Relaxed point defects in EuPdCd (Pnma)

Each is one defect in a periodic cell, named by the atoms that it adds and removes. Nearby atoms may have rearranged, and its site needn't be the most stable one. Unless it was free, the lattice is the bulk crystal's, which may come from another functional.

One interstitial H atom (Cd4Eu4HPd4, net moment 28.3 μB), relaxed in r2SCAN with the lattice free:
13
Lattice="0 -4.3439 0 -7.5225 0 -0.0127 -0.0156 0 -8.6757" pbc="T T T"
Cd -4.754 -1.102 -8.176
Pd -1.864 -1.102 -7.637
Eu -7.189 -3.274 -7.139
Eu -3.374 -3.274 -5.928
Pd -5.659 -1.102 -5.446
H -3.959 -1.102 -5.157
Cd -0.921 -1.102 -4.913
Cd -6.415 -3.274 -3.804
Pd -1.702 -3.274 -3.223
Eu -3.914 -1.102 -2.778
Eu -0.186 -1.102 -1.577
Pd -5.47 -3.274 -1.127
Cd -2.632 -3.274 -0.554
